Relaxed structures from a DFT study of an ordered monolayer of the phosphonic acid C18H39O3P (R-PO(OH)2 → RPO3H* + H*, R = octadecyl, H* on a surface anion) on bare anatase TiO2(101)

They can include metastable forms, forms that only their symmetry keeps from distorting, and reference structures, such as a clean host or a free molecule. Many lattices were held, and may come from another functional. Learned potentials proposed many of the starting structures, and made any amorphous part.

A slab (36 C, 78 H, 54 O, 2 P and 24 Ti atoms), relaxed in rev-vdW-DF2 with the first 18 atoms held:
194
Lattice="-5.6626 -5.1237 0 5.6626 -5.1237 0 0 0 60" pbc="T T F"
O -0.002 -8.722 1
O -1.889 -3.598 1
O 1.886 -3.598 1
O -1.889 -6.62 1.66
O 1.886 -6.62 1.66
O -0.002 -1.496 1.66
Ti -0.001 -7.128 1.878
Ti -1.889 -2.004 1.878
Ti 1.886 -2.004 1.878
Ti -0.002 -9.903 2.408
O -3.777 -5.164 2.402
O -0.002 -5.164 2.402
O 3.773 -5.164 2.402
Ti -1.89 -4.779 2.408
Ti 1.885 -4.779 2.408
O -0.001 -8.077 3.378
O -1.889 -2.953 3.378
O 1.886 -2.953 3.378
O -1.882 -5.212 4.486
O 1.885 -5.212 4.487
O 0 -0.083 4.481
Ti 0.003 -8.59 5.319
Ti -1.888 -3.466 5.318
Ti 1.892 -3.467 5.321
O -1.884 -8.167 5.391
O 1.889 -8.166 5.392
O 0.001 -3.049 5.397
O -3.77 -6.676 5.983
O 0.003 -6.675 6
O 3.775 -6.678 5.989
Ti -1.886 -6.312 6.083
Ti 1.889 -6.307 6.088
Ti 0.002 -1.19 6.079
O 0.004 -9.596 6.889
O -1.9 -4.482 6.888
O 1.904 -4.48 6.892
O 0.011 -1.55 8.023
O -1.882 -6.678 8.068
O 1.89 -6.673 8.071
Ti 0.009 -9.985 8.811
Ti -1.885 -4.866 8.808
Ti 1.895 -4.865 8.824
O 0.005 -4.476 8.906
O -3.773 -4.463 8.957
O 3.784 -4.457 8.95
O -1.885 -2.989 9.52
O 1.895 -2.991 9.548
O 0.01 -8.123 9.609
Ti 0.003 -2.628 9.647
Ti -1.882 -7.74 9.706
Ti 1.898 -7.731 9.703
O -1.863 -5.879 10.435
O 1.878 -5.879 10.445
O -0.007 -0.807 10.375
O -0.014 -2.995 11.574
O -1.938 -8.035 11.662
O 1.993 -8.032 11.654
Ti -1.886 -6.173 12.335
Ti 0.009 -1.112 12.303
Ti 1.866 -6.165 12.372
O -3.766 -5.803 12.435
O -0.002 -5.805 12.485
O 3.778 -5.822 12.497
O 0.014 -9.423 12.829
O 1.916 -4.387 13.248
Ti -3.798 -3.969 13.244
O -1.913 -4.396 13.271
Ti 3.843 -4.007 13.274
Ti 0.012 -3.884 13.292
O 0.04 -2.125 13.875
O -1.935 -7.297 13.985
O 1.833 -7.286 14.006
H -1.862 -6.966 14.917
H 1.411 -6.998 14.899
O -4.297 -4.578 15.134
O 4.433 -4.502 15.125
O -0.026 -4.334 15.208
H 0.022 -1.838 15.412
P 0.05 -10.01 15.909
H -2.409 -5.219 16.043
O 0.697 -6.581 16.223
O -1.728 -5.886 16.309
P -0.171 -5.361 16.327
O 0.018 -1.3 16.283
H 1.618 -3.179 17.195
H 2.001 -8.318 17.293
H -0.521 -8.279 17.411
C 0.055 -9.21 17.523
C 0.011 -4.473 17.88
H -0.779 -3.7 17.889
C 1.455 -8.885 18.065
H 2.17 -4.583 18.13
C 1.384 -3.809 18.071
H 5.16 -4.757 18.202
H -3.644 -4.692 18.259
H -2.765 -6.649 18.739
H -0.205 -5.178 18.701
H 2.943 -6.651 18.786
H 0.583 -7.284 19.219
C 1.386 -8.036 19.338
C 1.381 -2.948 19.336
H 0.551 -2.217 19.259
C -2.984 -7.309 19.6
C 2.691 -7.302 19.647
H -2.134 -8.016 19.662
H -2.139 -2.902 19.734
H 1.092 -8.664 20.201
H 1.148 -3.584 20.213
H -1.731 -4.887 20.315
H 3.974 -4.893 20.331
C -3.058 -6.488 20.89
C 2.616 -6.466 20.925
H -3.96 -5.844 20.857
H 1.723 -5.81 20.88
H -0.916 -6.232 21.121
C -1.833 -5.611 21.144
C 3.853 -5.603 21.172
H -0.903 -1.114 21.164
H -3.207 -7.171 21.749
H 2.454 -7.135 21.792
H -0.642 -8.279 21.883
H -0.662 -3.18 21.861
C -1.893 -4.85 22.469
C 3.79 -4.827 22.488
H -2.83 -4.259 22.509
H 2.854 -4.234 22.519
H 0.26 -9.601 22.631
H 0.239 -4.5 22.612
C -0.68 -9.019 22.705
C -0.701 -3.918 22.685
H -1.956 -5.572 23.306
H 3.722 -5.542 23.331
H 0.474 -6.586 23.429
H 0.454 -1.481 23.405
C -0.714 -8.287 24.046
C -0.733 -3.182 24.024
H 1.414 -7.9 24.143
H -1.662 -7.719 24.129
H 1.395 -2.796 24.116
H -1.681 -2.614 24.107
C 0.466 -7.335 24.244
C 0.447 -2.23 24.22
H -0.753 -3.92 24.849
H -0.733 -9.027 24.869
H -4.058 -4.924 24.95
H 1.618 -4.902 24.979
C 0.45 -6.619 25.594
H -3.101 -6.239 25.639
C 0.435 -1.514 25.57
H 2.576 -6.217 25.666
H -0.501 -6.061 25.702
H -0.515 -0.954 25.679
C -4.051 -5.68 25.759
C 1.625 -5.66 25.786
H 0.451 -7.369 26.409
H 0.436 -2.264 26.384
H -2.885 -3.255 26.508
H 2.786 -3.236 26.541
C -4.051 -4.977 27.116
C 1.622 -4.959 27.144
H 0.662 -9.543 27.238
H -1.925 -4.579 27.175
H 3.747 -4.56 27.206
H 0.671 -4.403 27.266
C -2.873 -4.021 27.308
C 2.798 -4.003 27.339
H -4.043 -5.736 27.921
H 1.629 -5.72 27.949
H -1.688 -6.715 28.12
H -1.694 -1.608 28.087
C -2.865 -3.334 28.673
C 2.805 -3.318 28.706
H -0.736 -2.947 28.727
H -0.728 -8.056 28.752
H 1.851 -7.895 28.804
H 1.86 -2.755 28.837
C -1.672 -7.496 28.905
C -1.682 -2.387 28.874
H -2.859 -4.102 29.471
H 2.812 -4.087 29.502
H -0.442 -5.106 29.698
H 5.215 -5.121 29.674
C -1.644 -6.832 30.282
C -1.661 -1.72 30.25
H 0.5 -6.449 30.383
H -2.586 -6.272 30.433
H 3.061 -6.28 30.394
H 0.484 -1.343 30.368
C -0.465 -0.787 30.444
C -0.451 -5.896 30.467
H -1.653 -2.502 31.032
H -1.628 -7.616 31.062
H 5.176 -5.419 31.429
H -0.465 -5.405 31.454

A slab (18 C, 39 H, 35 O, 1 P and 16 Ti atoms), relaxed in rev-vdW-DF2 with the first 12 atoms held:
109
Lattice="1.8875 5.1237 0 -7.5501 0 0 0 0 60" pbc="T T F"
O -3.777 1.525 1
O -0.002 1.525 1
O -5.664 3.627 1.66
O -1.889 3.627 1.66
Ti -3.776 3.12 1.878
Ti -0.001 3.12 1.878
Ti -3.777 0.345 2.408
Ti -0.002 0.345 2.408
O -3.777 5.083 2.402
O -0.002 5.083 2.402
O -3.776 2.171 3.378
O -0.001 2.171 3.378
O -5.666 5.033 4.485
O -1.886 5.037 4.481
Ti 0.003 1.649 5.335
Ti -3.78 1.658 5.312
O -5.663 2.069 5.398
O -1.889 2.075 5.391
O -3.778 3.571 5.974
O 0.001 3.563 6.002
Ti -5.663 3.944 6.081
Ti -1.888 3.925 6.073
O -3.773 0.642 6.887
O -0.007 0.63 6.892
O -1.913 3.556 8.035
O -5.635 3.558 8.06
Ti -3.79 0.261 8.787
Ti 0.009 0.226 8.86
O -5.661 0.648 8.937
O -1.894 0.631 8.936
O 0.002 2.129 9.49
O -3.778 2.098 9.617
Ti -5.667 2.519 9.684
Ti -1.877 2.474 9.65
O -5.664 4.332 10.449
O -1.907 4.318 10.379
O -5.815 2.145 11.63
O -1.742 2.174 11.614
Ti -1.919 4.089 12.253
Ti -5.677 3.934 12.48
O -3.804 4.362 12.456
O 0.001 4.406 12.504
O -3.785 0.828 12.78
Ti -5.702 1.139 13.245
Ti -1.909 1.123 13.197
O -0.015 0.679 13.358
O -1.943 2.999 13.932
O -5.602 2.857 14.008
H -2.531 3.264 14.672
O -5.059 0.366 15.047
O -2.48 0.692 15.076
H -4.709 2.805 15.449
P -3.821 0.873 15.814
O -4.051 2.429 16.126
H -1.221 3.278 16.369
H 0.119 4.131 17.118
C -0.939 3.852 17.268
C -3.678 0.006 17.381
H -0.506 1.133 17.467
H -2.822 4.892 17.696
H -3.253 0.702 18.125
H -6.727 1.952 18.297
C -0.246 1.677 18.397
C -1.087 2.951 18.493
H -2.155 2.685 18.613
H -5.41 4.066 18.623
H -0.808 3.509 19.408
H -4.152 4.923 19.523
C -0.426 0.755 19.605
C -5.217 4.623 19.561
H -1.49 0.459 19.686
H -4.762 1.885 19.792
H -0.201 1.32 20.531
C -4.558 2.443 20.727
H -3.492 2.739 20.678
H 1.054 3.402 20.813
C -5.43 3.699 20.761
H -2.213 4.826 20.96
H -5.227 4.26 21.695
H -2.831 0.561 21.842
C -3.897 0.264 21.893
C -4.771 1.519 21.927
H -5.837 1.222 21.977
H -1.565 2.64 22.127
H -4.569 2.08 22.86
H -0.285 3.497 22.995
C -1.352 3.206 23.056
H -3.288 4.171 23.145
C -2.221 4.464 23.092
H -0.923 0.452 23.314
H -2.013 5.023 24.026
H 0.373 1.321 24.143
C -0.692 1.031 24.231
H -2.626 1.999 24.322
C -1.559 2.29 24.263
H -5.936 3.41 24.496
H -1.349 2.857 25.191
H -4.617 4.262 25.31
C -5.685 3.986 25.409
C -0.873 0.132 25.455
H -0.054 4.978 25.551
H -5.247 1.23 25.671
H -0.625 0.705 26.369
H -3.935 2.065 26.534
C -5.01 1.82 26.572
C -5.86 3.088 26.634
H 0.622 2.817 26.734
H -5.176 1.173 27.448
H -5.606 3.663 27.544

A slab (18 C, 39 H, 35 O, 1 P and 16 Ti atoms), relaxed in rev-vdW-DF2 with the first 12 atoms held:
109
Lattice="1.8875 5.1237 0 -7.5501 0 0 0 0 60" pbc="T T F"
O -3.777 1.525 1
O -0.002 1.525 1
O -5.664 3.627 1.66
O -1.889 3.627 1.66
Ti -3.776 3.12 1.878
Ti -0.001 3.12 1.878
Ti -3.777 0.345 2.408
Ti -0.002 0.345 2.408
O -3.777 5.083 2.402
O -0.002 5.083 2.402
O -3.776 2.171 3.378
O -0.001 2.171 3.378
O -5.668 5.033 4.486
O -1.889 5.036 4.477
Ti 0.002 1.645 5.334
Ti -3.783 1.663 5.313
O -5.666 2.069 5.399
O -1.891 2.073 5.391
O -3.781 3.567 5.977
O -0.002 3.564 5.998
Ti -5.668 3.943 6.086
Ti -1.889 3.927 6.061
O -3.775 0.639 6.882
O 0.001 0.63 6.896
O -1.915 3.554 8.028
O -5.653 3.553 8.063
Ti -3.791 0.258 8.785
Ti 0.009 0.211 8.862
O -5.662 0.63 8.947
O -1.89 0.628 8.926
O 0 2.116 9.515
O -3.782 2.101 9.578
Ti -1.88 2.47 9.625
Ti -5.67 2.506 9.699
O -1.859 4.316 10.379
O -5.648 4.32 10.456
O -5.771 2.122 11.631
O -1.832 2.157 11.591
Ti -1.888 4.052 12.247
Ti -5.636 3.912 12.48
O -3.762 4.292 12.502
O 0.03 4.407 12.487
O -3.775 0.807 12.8
Ti -1.925 1.099 13.176
O 0.01 0.658 13.339
Ti -5.694 1.122 13.28
O -1.689 2.962 13.937
O -5.649 2.846 14.015
H -0.903 3.169 14.481
O -5.074 0.387 15.056
O -2.488 0.645 15.075
H -4.55 2.836 15.559
P -3.82 0.826 15.836
O -4.029 2.352 16.262
H -1.549 3.114 16.392
H -0.019 3.873 16.901
C -1.066 3.685 17.202
H -0.659 0.98 17.425
C -1.797 5.026 17.371
H -2.829 4.866 17.729
H -3.172 0.547 18.107
H -6.8 1.758 18.152
C -0.319 1.524 18.328
C -1.106 2.83 18.467
H -5.541 3.905 18.563
H -2.163 2.603 18.707
H -0.714 3.406 19.327
H -4.219 4.725 19.403
C -5.291 4.463 19.488
C -0.453 0.624 19.559
H -1.52 0.365 19.706
H -4.862 1.728 19.724
H -0.159 1.195 20.462
H -3.563 2.564 20.586
C -4.633 2.284 20.655
C -5.482 3.555 20.704
H 1 3.278 20.792
H -2.297 4.669 20.883
H -5.24 4.121 21.625
C -3.97 0.104 21.815
H -2.903 0.393 21.757
H -5.902 1.077 21.927
C -4.835 1.365 21.86
H -1.635 2.48 22.049
H -4.614 1.927 22.789
H -0.355 3.339 22.916
C -1.422 3.046 22.977
C -2.291 4.304 23.016
H -3.357 4.011 23.073
H -0.984 0.295 23.239
H -2.08 4.864 23.948
H 0.308 1.167 24.071
C -0.756 0.875 24.155
H -2.692 1.838 24.245
C -1.626 2.132 24.186
H -6.003 3.254 24.421
H -1.417 2.701 25.113
H -4.685 4.1 25.242
C -5.755 3.828 25.336
C 0.948 5.1 25.379
H -0.12 4.825 25.474
H -5.332 1.072 25.59
H -0.691 0.55 26.294
C -5.098 1.655 26.497
H -4.021 1.891 26.47
C -5.94 2.929 26.559
H 0.54 2.665 26.654
H -5.278 1.004 27.368
H -5.686 3.5 27.471

A slab (18 C, 39 H, 35 O, 1 P and 16 Ti atoms), relaxed in rev-vdW-DF2 with the first 12 atoms held:
109
Lattice="1.8875 5.1237 0 -7.5501 0 0 0 0 60" pbc="T T F"
O -3.777 1.525 1
O -0.002 1.525 1
O -5.664 3.627 1.66
O -1.889 3.627 1.66
Ti -3.776 3.12 1.878
Ti -0.001 3.12 1.878
Ti -3.777 0.345 2.408
Ti -0.002 0.345 2.408
O -3.777 5.083 2.402
O -0.002 5.083 2.402
O -3.776 2.171 3.378
O -0.001 2.171 3.378
O -5.665 5.033 4.483
O -1.883 5.036 4.481
Ti -3.773 1.65 5.327
Ti -0.001 1.656 5.321
O -5.663 2.07 5.395
O -1.886 2.073 5.391
O -3.775 3.569 5.976
O 0.003 3.564 5.993
Ti -5.659 3.933 6.072
Ti -1.888 3.936 6.075
O -3.776 0.637 6.892
O 0.001 0.63 6.888
O -1.909 3.551 8.031
O -5.63 3.559 8.06
Ti -3.773 0.227 8.836
Ti 0.007 0.248 8.811
O -1.885 0.617 8.936
O -5.658 0.651 8.932
O 0.009 2.13 9.485
O -3.774 2.093 9.602
Ti -1.885 2.489 9.649
Ti -5.661 2.494 9.672
O -5.629 4.345 10.439
O -1.925 4.297 10.399
O -1.739 2.128 11.573
O -5.777 2.167 11.646
Ti -5.682 4.017 12.338
Ti -1.846 3.958 12.367
O -3.774 4.362 12.492
O 0.017 4.366 12.452
O -3.758 0.795 12.8
Ti -5.592 1.055 13.205
Ti -1.854 1.172 13.222
O 0.015 0.656 13.31
O -1.956 2.907 13.93
O -5.665 2.892 13.998
H -5.253 3.116 14.858
O -2.408 0.483 15.034
O -5.027 0.534 15.102
H -2.994 2.849 15.326
P -3.688 0.865 15.793
O -3.627 2.46 16.02
H -1.02 3.34 16.383
C -0.842 3.9 17.317
H 0.209 4.236 17.26
C -3.652 0.01 17.38
H -0.35 1.19 17.469
H -2.802 4.835 17.607
H -3.322 0.714 18.163
C -0.146 1.721 18.42
H -6.634 2.032 18.369
C -1.032 2.964 18.507
H -2.095 2.659 18.558
H -5.255 4.114 18.608
H -0.822 3.504 19.452
H -1.401 0.44 19.632
C -0.343 0.767 19.598
C -5.101 4.661 19.56
H -4.043 4.988 19.555
H -4.612 1.922 19.762
H -0.168 1.314 20.546
C -4.431 2.475 20.705
H -3.37 2.788 20.675
C -5.325 3.714 20.737
H 1.164 3.398 20.759
H -2.071 4.859 20.922
H -5.153 4.262 21.684
H -2.702 0.599 21.816
C -3.766 0.294 21.859
H -5.714 1.233 21.927
C -4.65 1.539 21.892
H -1.428 2.671 22.087
H -4.464 2.094 22.833
C -1.219 3.236 23.017
H -0.154 3.531 22.959
H -3.159 4.191 23.098
C -2.093 4.489 23.053
H -0.791 0.483 23.271
H -1.893 5.047 23.988
H -7.044 1.35 24.101
C -0.559 1.06 24.188
C -1.426 2.318 24.222
H -2.493 2.027 24.281
H -5.806 3.439 24.452
H -1.216 2.885 25.15
H -4.486 4.287 25.265
C -0.74 0.16 25.411
C -5.554 4.013 25.365
H 0.079 5.008 25.508
H -5.127 1.255 25.629
H -0.49 0.733 26.325
C -4.887 1.845 26.529
H -3.811 2.085 26.491
C -5.732 3.117 26.591
H 0.749 2.851 26.692
H -5.056 1.2 27.406
H -5.474 3.692 27.499
